Relaxed structures: F-43m CdS(111)A on P-6m2 InSe(0001)

4 cells of CdS(111)A on 4 of InSe(0001), with [1-10] along [11-20]; the film is strained by −2.9% and −2.9% in the plane and +2.7% along its normal. The learned potential PET-MAD placed the film on the substrate, for up to three pairs of terminations. DFT then relaxed up to 6 Å on each side of the interface, with the rest of the substrate held and the rest of the film rigid, and the same atoms of each slab alone.

The strained slab of F-43m CdS(111)A alone (28 Cd and 28 S atoms), relaxed in r2SCAN+rVV10:
56
Lattice="8.0519 0 0 -4.026 6.9732 0 0 0 35.84" pbc="T T F"
Cd 6.085 0.987 6.895
Cd 3.934 4.746 6.894
Cd 0.212 4.756 6.893
S 0.3 0.153 7.013
S 3.811 0.163 7.013
S 2.071 3.212 7.007
S -1.955 3.494 7.067
Cd 0.079 0.021 9.545
Cd 4.045 0.022 9.545
Cd 2.067 3.454 9.54
Cd -1.958 3.49 9.631
S 0.056 2.327 10.536
S 4.074 2.328 10.536
S -1.965 5.818 10.536
S 2.061 5.814 10.479
Cd 0.05 2.319 13.047
Cd 4.076 2.319 13.047
Cd -1.963 5.805 13.047
Cd 2.063 5.805 13.047
S 2.063 1.157 13.998
S 6.089 1.157 13.998
S 0.05 4.643 13.998
S 4.076 4.643 13.998
Cd 2.063 1.157 16.523
Cd 6.089 1.157 16.523
Cd 0.05 4.643 16.523
Cd 4.076 4.643 16.523
S -1.963 3.481 17.474
S 2.063 3.481 17.474
S -3.976 6.968 17.474
S 0.05 6.968 17.474
Cd -1.963 3.481 19.999
Cd 2.063 3.481 19.999
Cd -3.976 6.968 19.999
Cd 0.05 6.968 19.999
S 0.05 2.319 20.951
S 4.076 2.319 20.951
S -1.963 5.805 20.951
S 2.063 5.805 20.951
Cd 0.05 2.319 23.475
Cd 4.076 2.319 23.475
Cd -1.963 5.805 23.475
Cd 2.063 5.805 23.475
S 2.066 1.16 24.373
S 0.052 4.645 24.368
S 4.075 4.639 24.372
S 6.086 1.156 24.531
Cd 2.027 1.351 26.87
Cd 3.935 4.525 26.864
Cd 0.215 4.588 26.863
Cd 6.074 1.13 27.121
S -1.949 3.535 27.885
S -3.915 6.927 27.887
S -0.042 6.944 27.911
S 2.058 3.496 28.064
Cd -1.974 5.782 28.936

The interface (28 Cd, 32 In, 28 S and 32 Se atoms), relaxed in r2SCAN+rVV10:
120
Lattice="8.0519 0 0 -4.026 6.9732 0 0 0 71.68" pbc="T T F"
Se 0.005 0.007 7.636
Se 4.031 0.007 7.636
Se -2.008 3.493 7.636
Se 2.018 3.493 7.636
In 0.005 2.331 8.908
In 4.031 2.331 8.908
In -2.008 5.817 8.908
In 2.018 5.817 8.908
In 0 2.324 11.697
In 4.026 2.324 11.697
In -2.013 5.811 11.697
In 2.013 5.811 11.697
Se 0 0 12.965
Se 4.026 0 12.965
Se -2.013 3.487 12.965
Se 2.013 3.487 12.965
Se 2.013 1.162 16.087
Se 6.039 1.162 16.087
Se 0 4.649 16.087
Se 4.026 4.649 16.087
In 0 0 17.355
In 4.026 0 17.355
In -2.013 3.487 17.355
In 2.013 3.487 17.355
In 0 0 20.143
In 4.026 0 20.143
In -2.013 3.487 20.143
In 2.013 3.487 20.143
Se 2.013 1.162 21.411
Se 6.039 1.162 21.411
Se 0 4.649 21.411
Se 4.026 4.649 21.411
Se 0 0 24.532
Se 4.026 0 24.532
Se -2.013 3.487 24.532
Se 2.013 3.487 24.532
In 0 2.324 25.8
In 4.026 2.324 25.8
In -2.013 5.811 25.8
In 2.013 5.811 25.8
In 0 2.324 28.588
In 4.026 2.324 28.588
In -2.013 5.811 28.588
In 2.013 5.811 28.588
Se 0 0 29.856
Se 4.026 0 29.856
Se -2.013 3.487 29.856
Se 2.013 3.487 29.856
Se 2.013 1.162 32.977
Se 6.039 1.162 32.977
Se 0 4.649 32.977
Se 4.026 4.649 32.977
In 6.038 3.487 34.195
In 0 0.002 34.257
In 4.023 0.002 34.257
In 2.011 3.486 34.257
In -2.004 3.474 36.92
In 2.014 3.484 37.063
In -0.007 6.972 37.064
In 4.023 6.965 37.063
Se 6.038 1.216 38.271
Se -0.054 4.613 38.267
Se 4.093 4.604 38.259
Se 2.007 1.16 38.358
S 2.035 5.779 40.524
Cd 6.069 0.955 41.942
Cd 0.174 4.702 41.944
Cd 3.894 4.701 41.95
S -1.991 3.453 42.627
Cd 2.046 1.121 42.895
S 2.031 3.499 43.233
S 0.078 6.911 43.239
S 4.009 6.915 43.234
Cd -1.977 3.433 45.425
Cd 2.049 3.439 45.723
Cd 0.04 6.916 45.726
Cd 4.056 6.916 45.723
S 0.033 2.272 46.589
S 4.059 2.272 46.589
S -1.98 5.759 46.589
S 2.046 5.759 46.589
Cd 0.034 2.272 49.114
Cd 4.06 2.272 49.114
Cd -1.979 5.759 49.114
Cd 2.047 5.759 49.114
S 2.046 1.11 50.065
S 6.072 1.11 50.065
S 0.033 4.596 50.065
S 4.059 4.596 50.065
Cd 2.047 1.11 52.59
Cd 6.072 1.11 52.59
Cd 0.034 4.596 52.59
Cd 4.06 4.596 52.59
S -1.98 3.434 53.542
S 2.046 3.434 53.542
S -3.993 6.921 53.542
S 0.033 6.921 53.542
Cd -1.979 3.434 56.066
Cd 2.047 3.434 56.066
Cd -3.992 6.921 56.066
Cd 0.034 6.921 56.066
S 0.033 2.272 57.018
S 4.059 2.272 57.018
S -1.98 5.759 57.018
S 2.046 5.759 57.018
Cd 0.044 2.265 59.54
Cd 4.046 2.265 59.541
Cd -1.984 5.771 59.539
Cd 2.046 5.761 59.539
S 2.045 1.109 60.451
S 6.072 1.127 60.499
S 0.019 4.59 60.493
S 4.069 4.589 60.498
Cd 6.062 0.717 62.986
Cd 2.042 1.11 62.996
Cd 0.372 4.792 62.979
Cd 3.711 4.797 62.987
S 2.041 3.377 64.055
S -0.021 6.943 64.052
S -3.952 6.953 64.052

The strained slab of F-43m CdS(111)A alone (28 Cd and 28 S atoms), relaxed in r2SCAN+rVV10:
56
Lattice="8.0519 0 0 -4.026 6.9732 0 0 0 38.4" pbc="T T F"
S 4.08 2.275 7.383
Cd 2.251 1.226 8.898
Cd 5.902 1.222 8.889
Cd 4.085 4.382 8.895
S -3.977 6.923 9.574
Cd 0.054 4.607 9.969
S 4.078 0.015 10.206
S 2.117 3.416 10.203
S 6.048 3.409 10.202
Cd -3.989 6.911 12.344
Cd 2.058 3.418 12.69
Cd 6.067 3.418 12.689
Cd 0.036 6.92 12.693
S 0.037 2.262 13.552
S 4.063 2.262 13.552
S -1.976 5.749 13.552
S 2.05 5.749 13.552
Cd 0.038 2.262 16.076
Cd 4.064 2.262 16.076
Cd -1.975 5.749 16.076
Cd 2.051 5.749 16.076
S 2.05 1.1 17.028
S 6.076 1.1 17.028
S 0.037 4.587 17.028
S 4.063 4.587 17.028
Cd 2.051 1.1 19.552
Cd 6.076 1.1 19.552
Cd 0.038 4.587 19.552
Cd 4.064 4.587 19.552
S -1.976 3.425 20.504
S 2.05 3.425 20.504
S -3.989 6.911 20.504
S 0.037 6.911 20.504
Cd -1.975 3.424 23.029
Cd 2.051 3.424 23.029
Cd -3.988 6.911 23.029
Cd 0.038 6.911 23.029
S 0.037 2.262 23.98
S 4.063 2.262 23.98
S -1.976 5.749 23.98
S 2.05 5.749 23.98
Cd 0.048 2.256 26.502
Cd 4.05 2.256 26.503
Cd -1.98 5.762 26.502
Cd 2.05 5.751 26.502
S 2.049 1.099 27.413
S 6.076 1.117 27.462
S 0.023 4.58 27.455
S 4.073 4.579 27.46
Cd 6.066 0.708 29.949
Cd 0.376 4.782 29.942
Cd 3.715 4.787 29.949
Cd 2.046 1.1 29.958
S 2.045 3.368 31.017
S -3.948 6.943 31.015
S -0.018 6.933 31.015
